Relaxed point defects in Ag3PSe4 (Pmn21)

Each is one defect in a periodic cell, named by the atoms that it adds and removes. Nearby atoms may have rearranged, and its site needn't be the most stable one. Unless it was free, the lattice is the bulk crystal's, which may come from another functional.

Si in place of one P atom (Ag36P11Se48Si, charge -1), relaxed in r2SCAN:
96
Lattice="-7.9572 -7.3405 -6.6768 7.9572 -7.3405 -6.6768 0 -14.681 6.6768" pbc="T T T"
Se 0.013 -16.082 -12.498
Ag -1.619 -12.544 -10.481
Ag 1.6 -12.579 -10.415
P -0.041 -16.152 -10.277
Se -1.847 -17.331 -9.68
Se 1.716 -17.363 -9.586
Se -0.05 -21.548 -9.217
Se -0.053 -14.199 -9.214
Ag -2.329 -16.738 -7.164
Ag -2.339 -9.362 -7.185
Ag 5.625 -9.384 -7.18
Ag 2.383 -16.736 -7.103
Ag -5.578 -9.382 -7.124
Ag 2.388 -9.355 -7.142
P -3.941 -13.214 -6.943
P 4.007 -13.212 -6.941
Se -2.138 -19.362 -6.362
Se -2.14 -12.031 -6.35
Se 5.813 -12.023 -6.352
Ag 0.059 -28.173 -6.309
Ag 0.057 -20.863 -6.265
Se 2.235 -19.351 -6.28
Ag 0.065 -13.495 -6.341
Se -5.71 -12.01 -6.264
Se 2.244 -12.016 -6.253
Se 0.01 -23.433 -5.867
Se -3.934 -15.158 -5.851
Se 4.029 -15.158 -5.853
Se -3.94 -7.806 -5.854
Se 4.028 -7.808 -5.856
Se 0.013 -16.08 -5.82
Se 0.013 -8.754 -5.823
Ag -1.634 -19.973 -3.872
Ag 1.638 -20.016 -3.815
Ag 1.617 -12.662 -3.776
Ag -6.345 -12.641 -3.78
Ag -1.633 -12.624 -3.848
Ag 6.33 -12.607 -3.846
Ag -1.622 -5.266 -3.841
Ag 1.603 -5.306 -3.786
Si -0.045 -23.502 -3.591
P -0.04 -16.166 -3.597
P -0.043 -8.821 -3.609
Se -1.906 -24.673 -2.987
Ag -4.07 -23.193 -3.007
Ag 3.869 -23.177 -3.03
Se -1.849 -17.337 -3.008
Se 6.1 -17.323 -3.027
Ag -4.06 -15.872 -2.967
Ag 3.884 -15.868 -2.976
Se -1.853 -9.998 -3.01
Ag -4.072 -8.552 -2.996
Ag 3.885 -8.554 -2.995
Se 1.769 -24.705 -2.9
Se -6.228 -17.356 -2.942
Se 1.724 -17.367 -2.918
Se 1.717 -10.031 -2.912
Se -0.042 -21.489 -2.532
Se -3.983 -20.616 -2.479
Se 3.984 -20.61 -2.48
Se -0.054 -14.213 -2.522
Se -3.982 -13.283 -2.488
Se 3.981 -13.282 -2.486
Se -0.053 -6.87 -2.528
Se -3.98 -5.978 -2.478
Se 3.971 -5.979 -2.479
Ag -2.35 -16.749 -0.498
Ag 5.685 -16.72 -0.496
Ag -2.331 -9.4 -0.497
Ag -5.631 -16.719 -0.435
Ag 2.399 -16.747 -0.44
Ag 2.385 -9.401 -0.43
P -3.961 -20.536 -0.259
P 4.024 -20.538 -0.259
P -3.946 -13.201 -0.267
P 4.012 -13.204 -0.264
Ag 0.059 -20.865 0.217
Se -2.149 -19.368 0.338
Se 5.826 -19.36 0.332
Se -2.136 -12.029 0.331
Ag 0.062 -6.143 0.349
Se 2.241 -19.361 0.417
Se -5.729 -19.346 0.419
Ag 0.058 -13.512 0.368
Se 2.236 -12.019 0.422
Se -3.938 -15.153 0.802
Se 4.028 -15.154 0.807
Se 0.011 -8.732 0.836
Se 0.011 -16.098 0.852
Ag -1.632 -12.61 2.847
Ag 1.614 -12.648 2.916
P -0.046 -16.177 3.073
P -0.041 -8.817 3.06
Se -1.868 -17.323 3.662
Se 1.722 -17.365 3.757
Se -0.053 -14.224 4.146

Pd in place of one Ag atom (Ag17P6PdSe24, charge +1), loosely relaxed in r2SCAN:
48
Lattice="0 7.3405 -6.6768 7.9572 0 -6.6768 -7.9572 -7.3405 -6.6768" pbc="T T T"
Pd 1.752 1.653 -17.286
P 0.021 -1.516 -16.923
Se 0.184 0.509 -15.857
Ag -2.234 -2.205 -13.799
Ag 2.336 -2.055 -13.751
Ag 5.688 5.286 -13.831
P -3.866 1.435 -13.634
P 3.893 1.488 -13.617
Se -2.107 -4.764 -12.951
Se -2.136 2.693 -13.005
Ag 0.178 -6.153 -12.914
Ag 0.04 1.224 -12.914
Se 2.18 2.71 -12.899
Se -3.833 -0.511 -12.601
Se 4.017 -0.452 -12.571
Se 0.017 -1.366 -12.504
Ag 6.359 2.117 -10.588
Ag -1.683 2.1 -10.517
Ag -1.523 -5.306 -10.401
Ag 1.635 2.006 -10.352
P -0.078 -1.463 -10.275
Ag 3.804 6.198 -9.781
Se -1.902 -2.616 -9.711
Ag -4.118 -1.165 -9.738
Ag 3.768 -1.143 -9.683
Se -1.905 4.779 -9.689
Se 6.096 4.787 -9.691
Se 1.656 -2.69 -9.605
Se 1.692 4.67 -9.565
Se -6.211 -2.751 -9.533
Se -4.101 1.461 -9.285
Se -3.946 -5.906 -9.169
Se -0.176 0.506 -9.2
Se 4.036 1.45 -9.17
Ag -2.316 -1.991 -7.216
Ag 2.303 -1.984 -7.167
Ag 2.4 5.288 -7.104
P 4.025 1.454 -6.939
Se -2.201 2.635 -6.438
Ag 0.034 1.184 -6.339
Se 2.243 2.656 -6.281
Se -5.609 -4.69 -6.068
Se 4.028 -0.506 -5.906
Se -0.007 -1.411 -5.822
Se 0.061 5.929 -5.796
Ag 1.614 1.978 -3.842
P -0.065 -1.455 -3.593
Se -0.064 0.512 -2.53

Pd in place of one Ag atom (Ag17P6PdSe24, charge +3), loosely relaxed in r2SCAN:
48
Lattice="0 7.3405 -6.6768 7.9572 0 -6.6768 -7.9572 -7.3405 -6.6768" pbc="T T T"
P -0.063 -1.508 -16.981
Pd 2.442 2.608 -16.482
Se 0.112 0.563 -16.322
Se 2.232 2.589 -14.004
Ag -2.314 -2.113 -13.934
Ag 5.653 5.399 -13.855
P 4.12 1.342 -13.838
Ag 0.015 0.879 -13.676
Ag 2.348 -2.209 -13.619
P -3.864 1.51 -13.383
Ag 0.257 -6.324 -13.063
Se -1.995 -4.756 -13.021
Se -1.959 2.584 -12.992
Se 3.996 -0.467 -12.568
Se -0.046 -1.498 -12.536
Se -3.774 -0.536 -12.474
Ag 6.204 2.079 -10.601
Ag -2.045 -5.52 -10.457
Ag -1.505 2.223 -10.473
P -0.192 -1.518 -10.321
Se 6.014 4.74 -9.783
Se -1.799 -2.894 -9.609
Se 1.77 -2.4 -9.579
Ag -4.114 -1.666 -9.611
Ag 4.04 -1.026 -9.602
Se -1.828 4.748 -9.65
Se 1.788 4.771 -9.64
Ag 3.968 6.367 -9.564
Se -6.409 -2.805 -9.39
Se -3.769 0.976 -9.398
Se 3.887 1.545 -9.16
Ag 1.258 2.212 -9.22
Se -0.479 0.311 -9.077
Se -4.212 -5.756 -8.905
Ag 2.387 5.521 -7.164
Ag -2.372 -2.11 -7.149
Ag 2.295 -1.748 -7.085
P 4.089 1.556 -6.93
Se -2.186 2.641 -6.456
Ag 0.128 1.326 -6.339
Se 2.328 2.801 -6.244
Se 0.054 5.716 -5.87
Se -0.044 -1.296 -5.842
Se 4.108 -0.396 -5.829
Se -5.597 -4.732 -5.705
Ag 1.485 2.074 -3.867
P -0.036 -1.399 -3.614
Se -0.139 0.553 -2.555

Pd in place of one Ag atom (Ag17P6PdSe24, charge -1), relaxed in r2SCAN:
48
Lattice="0 7.3405 -6.6768 7.9572 0 -6.6768 -7.9572 -7.3405 -6.6768" pbc="T T T"
Ag 1.527 2.016 -17.224
P -0.049 -1.444 -16.981
Se -0.068 0.47 -15.847
Ag -2.286 -2.142 -13.851
Ag 2.399 -2.097 -13.821
Ag 5.715 5.199 -13.837
P -3.96 1.471 -13.68
P 4.016 1.467 -13.63
Se -2.055 -4.751 -13.113
Pd 0.072 -6.021 -13.047
Ag 0.061 1.18 -12.972
Se -2.147 2.634 -13.023
Se 2.239 2.657 -12.936
Se -3.915 -0.506 -12.663
Se 4.041 -0.495 -12.6
Se 0.035 -1.421 -12.527
Ag -1.524 -5.259 -10.598
Ag -1.61 2.08 -10.51
Ag 1.603 2.046 -10.437
Ag 6.456 2.049 -10.406
P -0.047 -1.482 -10.301
Ag -4.1 -1.082 -9.813
Ag 3.843 6.223 -9.791
Se -1.885 -2.61 -9.73
Ag 3.873 -1.187 -9.695
Se -1.854 4.704 -9.7
Se 6.089 4.739 -9.732
Se 1.711 -2.691 -9.597
Se -6.224 -2.646 -9.639
Se 1.739 4.662 -9.592
Se -3.93 -5.875 -9.232
Se -0.064 0.459 -9.214
Se 3.979 1.413 -9.202
Se -3.987 1.495 -9.182
Ag -2.297 -2.101 -7.191
Ag 2.352 -2.052 -7.111
Ag 2.253 5.255 -7.078
P 4.029 1.46 -6.97
Se -5.8 -4.721 -6.364
Se -2.131 2.601 -6.279
Ag 0.079 1.137 -6.225
Se 2.239 2.626 -6.213
Se 4.075 -0.503 -5.934
Se 0.014 -1.466 -5.848
Se -0.009 6.099 -5.844
Ag 1.544 1.983 -3.701
P -0.032 -1.452 -3.584
Se -0.036 0.461 -2.281

Pd in place of one Ag atom (Ag17P6PdSe24, atomic moments summing to 0.8 μB), relaxed in r2SCAN:
48
Lattice="0 7.3405 -6.6768 7.9572 0 -6.6768 -7.9572 -7.3405 -6.6768" pbc="T T T"
Pd 1.665 1.814 -17.222
P -0.001 -1.497 -16.941
Se 0.087 0.497 -15.874
Ag -2.232 -2.187 -13.8
Ag 5.67 5.248 -13.826
Ag 2.382 -2.099 -13.74
P -3.89 1.455 -13.628
P 3.953 1.487 -13.631
Se -2.106 -4.776 -12.994
Se -2.112 2.661 -13.022
Ag 0.152 -6.208 -12.909
Ag 0.078 1.211 -12.939
Se 2.227 2.695 -12.881
Se -3.841 -0.506 -12.603
Se 4.04 -0.462 -12.575
Se 0.031 -1.384 -12.519
Ag -1.698 2.1 -10.492
Ag 6.368 2.121 -10.548
Ag -1.52 -5.24 -10.439
Ag 1.639 2.008 -10.38
P -0.08 -1.472 -10.289
Ag -4.147 -1.093 -9.781
Ag 3.828 6.197 -9.76
Se -1.931 -2.587 -9.728
Ag 3.748 -1.187 -9.711
Se -1.899 4.759 -9.694
Se 6.095 4.763 -9.685
Se 1.635 -2.752 -9.614
Se 1.703 4.663 -9.569
Se -6.216 -2.715 -9.545
Se -3.937 -5.902 -9.172
Se -0.128 0.486 -9.215
Se 4.021 1.408 -9.178
Se -4.096 1.501 -9.233
Ag -2.325 -2.048 -7.2
Ag 2.34 -2.046 -7.183
Ag 2.404 5.287 -7.107
P 4.024 1.442 -6.95
Se -2.144 2.618 -6.406
Ag 0.077 1.156 -6.334
Se 2.253 2.649 -6.268
Se -5.653 -4.7 -6.125
Se 4.019 -0.516 -5.909
Se 0.01 -1.438 -5.836
Se 0.045 5.866 -5.818
Ag 1.625 2.01 -3.787
P -0.059 -1.473 -3.607
Se -0.065 0.484 -2.539

Pd in place of one Ag atom (Ag17P6PdSe24, charge +2, atomic moments summing to 0.8 μB), relaxed in r2SCAN:
48
Lattice="0 7.3405 -6.6768 7.9572 0 -6.6768 -7.9572 -7.3405 -6.6768" pbc="T T T"
Ag 1.502 1.89 -17.485
P -0.09 -1.407 -16.92
Se -0.021 0.568 -15.914
Ag 2.363 -1.89 -13.866
Ag -2.266 -2.231 -13.763
Ag 5.47 5.189 -13.84
P -3.877 1.462 -13.68
P 4.02 1.491 -13.608
Pd 0.463 -6.432 -13.279
Se -1.926 -4.883 -13.109
Ag 0.06 1.123 -12.995
Se -2.139 2.664 -12.993
Se 2.223 2.661 -12.932
Se -3.846 -0.469 -12.586
Se 0.034 -1.466 -12.489
Se 4.043 -0.459 -12.538
Ag -1.693 -5.161 -10.518
Ag -1.674 1.974 -10.511
Ag 1.723 1.97 -10.469
Ag 6.304 2.058 -10.401
P -0.037 -1.499 -10.247
Se -1.91 -2.572 -9.673
Ag -4.11 -1.077 -9.661
Se 6.085 4.739 -9.677
Se -6.261 -2.617 -9.631
Ag 3.828 -1.336 -9.581
Se -1.823 4.689 -9.643
Ag 3.833 6.121 -9.626
Se 1.658 -2.8 -9.544
Se 1.723 4.61 -9.466
Se -3.938 -5.955 -9.222
Se -0.007 0.469 -9.214
Se 4.032 1.286 -9.191
Se -4.006 1.521 -9.171
Ag -2.286 -1.998 -7.149
Ag 2.337 -2.014 -7.087
P 4.105 1.435 -6.973
Ag 2.206 5.522 -7.033
Se -5.77 -4.687 -6.452
Ag 0.175 1.204 -6.328
Se -2.114 2.618 -6.282
Se 2.355 2.719 -6.328
Se 4.015 -0.481 -5.832
Se -0.164 6.008 -5.85
Se 0.033 -1.348 -5.728
Ag 1.718 2.075 -3.899
P 0.001 -1.494 -3.492
Se 0.12 0.552 -2.464

As in place of one Se atom (Ag18AsP6Se23, charge -1), relaxed in r2SCAN:
48
Lattice="0 7.3405 -6.6768 7.9572 0 -6.6768 -7.9572 -7.3405 -6.6768" pbc="T T T"
P -0.054 -1.512 -16.961
Ag 1.41 2.184 -16.972
Se -0.139 0.421 -15.877
Ag -2.328 -2.133 -13.869
Ag 5.682 5.194 -13.793
Ag 2.208 -2.101 -13.705
P -3.935 1.482 -13.64
P 4.004 1.456 -13.641
Se -2.123 2.659 -13.059
Ag 0.116 -6.174 -12.977
Se -2.11 -4.722 -13.012
Ag 0.12 1.246 -12.909
Se 2.307 2.697 -12.865
Se -3.872 -0.469 -12.572
Se 4.021 -0.516 -12.633
Se -0.068 -1.347 -12.52
Ag 6.384 2.029 -10.552
Ag -1.613 -5.153 -10.45
Ag -1.718 2.184 -10.502
Ag 1.65 1.979 -10.415
P -0.015 -1.484 -10.257
Ag 3.673 -1.113 -9.864
Ag -4.136 -1.09 -9.796
Se -1.933 -2.543 -9.706
Se 6.081 4.66 -9.733
Se -6.23 -2.674 -9.569
As 1.725 -2.704 -9.555
Ag 3.848 6.116 -9.627
Se 1.694 4.622 -9.51
Se -0.147 0.527 -9.262
Se -3.968 -5.955 -9.189
Se 4.035 1.446 -9.174
Se -4.046 1.48 -9.185
Ag 2.434 -1.951 -7.255
Ag -2.187 -2.019 -7.159
Ag 2.447 5.239 -7.06
P 4.044 1.44 -6.949
Ag 0.095 1.023 -6.452
Se -2.083 2.562 -6.384
Se 2.239 2.598 -6.271
Se -5.68 -4.695 -6.175
Se 4.086 -0.491 -5.866
Se 0.115 -1.536 -5.807
Se 0.052 5.899 -5.834
Ag 1.641 2.052 -3.769
P -0.044 -1.493 -3.575
Se -1.929 -2.52 -3.021
Se -0.017 0.473 -2.526

As in place of one Se atom (Ag18AsP6Se23, charge +1), relaxed in r2SCAN:
48
Lattice="0 7.3405 -6.6768 7.9572 0 -6.6768 -7.9572 -7.3405 -6.6768" pbc="T T T"
Ag 1.503 2.194 -17.098
P 0.285 -1.487 -17.017
Se -1.798 -1.41 -16.109
As -0.02 0.449 -15.791
Ag 5.723 5.222 -13.756
Ag 2.369 -2.124 -13.723
Ag -2.301 -2.204 -13.598
P 3.907 1.441 -13.639
P -3.916 1.506 -13.584
Se -2.046 -4.746 -13.072
Ag 0.044 1.168 -13.14
Ag 0.094 -6.352 -12.924
Se -2.142 2.652 -12.886
Se 2.194 2.667 -12.904
Se 4.037 -0.506 -12.581
Se 0.046 -1.393 -12.469
Se -3.937 -0.454 -12.544
Ag 6.196 1.585 -10.798
Ag -1.392 -5.285 -10.529
Ag 1.617 1.946 -10.432
P -0.038 -1.433 -10.255
Ag -1.86 2.074 -10.347
Ag 3.371 6.649 -9.926
Ag 3.911 -1.034 -9.78
Se -1.804 -2.666 -9.676
Se 1.775 -2.56 -9.556
Ag -4.089 -1.368 -9.607
Se 1.76 4.633 -9.622
Se -1.893 4.728 -9.619
Se -6.235 -2.922 -9.501
Se -3.82 -5.664 -9.15
Se -0.139 0.513 -9.19
Se -4.213 1.263 -9.198
Se 4.012 1.553 -9.213
Ag -2.351 -2.131 -7.182
Ag 2.52 5.313 -7.233
Ag 2.322 -2.033 -7.048
P 4.053 1.49 -6.989
Se -2.164 2.563 -6.451
Ag 0.152 1.075 -6.362
Se -5.768 -4.735 -6.291
Se 2.274 2.651 -6.296
Se 4.088 -0.476 -5.952
Se 0.145 5.705 -5.864
Se -0.022 -1.514 -5.816
Ag 1.766 1.808 -3.868
P -0.052 -1.546 -3.588
Se -0.036 0.438 -2.584

As in place of one Se atom (Ag18AsP6Se23, charge +3), loosely relaxed in r2SCAN:
48
Lattice="0 7.3405 -6.6768 7.9572 0 -6.6768 -7.9572 -7.3405 -6.6768" pbc="T T T"
Ag 1.698 2.243 -17.075
P 0.309 -1.447 -16.974
Se -1.776 -1.386 -16.013
As -0.184 0.521 -15.79
Ag 2.225 -2.12 -13.719
Ag 5.698 5.152 -13.713
P 3.943 1.402 -13.65
P -4.017 1.557 -13.566
Ag -2.402 -2.112 -13.482
Ag -0.087 1.195 -13.185
Se -2.113 -4.698 -13.088
Ag -0.073 -6.356 -13.013
Se 2.184 2.617 -12.987
Se -2.237 2.728 -12.897
Se 3.99 -0.568 -12.625
Se -0.029 -1.323 -12.465
Se -4.026 -0.375 -12.478
Ag 6.243 1.443 -10.782
Ag -1.428 -5.226 -10.631
Ag 1.697 1.92 -10.54
Ag -1.755 2.021 -10.462
P 0.022 -1.421 -10.216
Ag 4.03 -1.054 -9.873
Ag 3.296 6.692 -9.92
Se -1.746 -2.654 -9.672
Se 1.845 -2.535 -9.567
Se 1.813 4.582 -9.574
Se -1.833 4.669 -9.577
Se -6.208 -2.908 -9.529
Ag -4.061 -1.373 -9.49
Se -0.046 0.548 -9.193
Se -4.113 1.252 -9.212
Se 4.047 1.504 -9.225
Se -3.836 -5.661 -9.141
Ag -2.258 -2.063 -7.182
Ag 2.491 5.412 -7.224
Ag 2.412 -2.096 -7.024
P 4.025 1.455 -7.009
Ag 0.156 0.982 -6.393
Se -2.16 2.511 -6.374
Se -5.902 -4.731 -6.31
Se 2.241 2.627 -6.347
Se 4.119 -0.479 -5.916
Se 0.036 -1.583 -5.773
Se 0.124 5.78 -5.819
Ag 1.71 1.796 -3.965
P 0.001 -1.601 -3.546
Se 0.057 0.403 -2.549

As in place of one Se atom (Ag18AsP6Se23, atomic moments summing to 0.6 μB), relaxed in r2SCAN:
48
Lattice="0 7.3405 -6.6768 7.9572 0 -6.6768 -7.9572 -7.3405 -6.6768" pbc="T T T"
Ag 1.621 2.188 -17.067
P -0.036 -1.474 -16.958
Se -0.026 0.491 -15.931
Ag -2.31 -2.087 -13.816
Ag 5.641 5.266 -13.843
Ag 2.434 -2.051 -13.73
P -3.926 1.468 -13.622
P 4.019 1.496 -13.624
Ag 0.084 -6.209 -13.066
Ag 0.122 1.122 -13.074
Se -2.107 2.628 -13.053
Se -2.116 -4.701 -12.997
Se 2.248 2.704 -12.96
Se 0.049 -1.464 -12.499
Se -3.88 -0.466 -12.532
Se 4.059 -0.429 -12.496
Ag -1.667 -5.234 -10.46
Ag 1.679 2.034 -10.48
Ag 6.325 2.12 -10.523
Ag -1.731 2.163 -10.503
P -0.033 -1.457 -10.264
Se -1.861 -2.608 -9.66
Se 6.092 4.733 -9.68
Ag -4.102 -1.226 -9.6
Ag 3.739 -1.163 -9.59
Se 1.69 4.654 -9.554
Ag 3.846 6.133 -9.626
Se -6.261 -2.693 -9.534
As 1.71 -2.732 -9.497
Se -0.093 0.549 -9.293
Se -3.977 -5.949 -9.17
Se -3.984 1.372 -9.164
Se 4.016 1.447 -9.161
Ag -2.402 -2.062 -7.159
Ag 2.357 -1.874 -7.177
Ag 2.425 5.287 -7.078
P 4.03 1.486 -6.934
Ag 0.076 1.073 -6.512
Se -2.102 2.634 -6.373
Se -5.714 -4.693 -6.253
Se 2.221 2.639 -6.277
Se 0.015 -1.495 -5.865
Se 4.085 -0.455 -5.845
Se 0.036 5.885 -5.834
Ag 1.653 2.051 -3.787
P -0.044 -1.473 -3.62
Se -1.912 -2.552 -3.04
Se -0.048 0.491 -2.589

As in place of one Se atom (Ag18AsP6Se23, charge +2, atomic moments summing to 0.7 μB), loosely relaxed in r2SCAN:
48
Lattice="0 7.3405 -6.6768 7.9572 0 -6.6768 -7.9572 -7.3405 -6.6768" pbc="T T T"
Ag 1.567 2.239 -17.08
P 0.311 -1.475 -16.997
Se -1.775 -1.378 -16.057
As -0.06 0.476 -15.781
Ag 2.254 -2.148 -13.732
P 3.907 1.413 -13.66
Ag 5.722 5.182 -13.715
Ag -2.357 -2.159 -13.57
P -3.951 1.525 -13.561
Ag 0.002 1.181 -13.166
Ag 0.003 -6.347 -13.004
Se -2.089 -4.722 -13.049
Se 2.19 2.648 -12.936
Se -2.177 2.681 -12.874
Se 3.985 -0.55 -12.629
Se -0.005 -1.353 -12.463
Se -3.98 -0.426 -12.507
Ag 6.242 1.484 -10.823
Ag -1.369 -5.265 -10.575
Ag 1.679 1.931 -10.472
Ag -1.865 2.089 -10.352
P -0.001 -1.419 -10.229
Ag 3.966 -0.972 -9.893
Ag 3.354 6.666 -9.925
Se -1.755 -2.667 -9.663
Se 1.835 -2.52 -9.573
Se 1.784 4.607 -9.593
Se -1.881 4.731 -9.588
Se -6.204 -2.932 -9.534
Ag -4.054 -1.385 -9.546
Se -0.109 0.548 -9.208
Se -4.206 1.241 -9.217
Se 4.055 1.573 -9.215
Se -3.82 -5.665 -9.133
Ag -2.307 -2.112 -7.174
Ag 2.514 5.321 -7.207
Ag 2.348 -2.051 -7.04
P 4.035 1.475 -6.994
Ag 0.136 1.009 -6.395
Se -2.175 2.522 -6.425
Se -5.825 -4.742 -6.294
Se 2.242 2.624 -6.323
Se 4.1 -0.48 -5.94
Se -0.005 -1.559 -5.785
Se 0.14 5.752 -5.839
Ag 1.744 1.794 -3.911
P -0.025 -1.569 -3.554
Se 0.005 0.43 -2.556
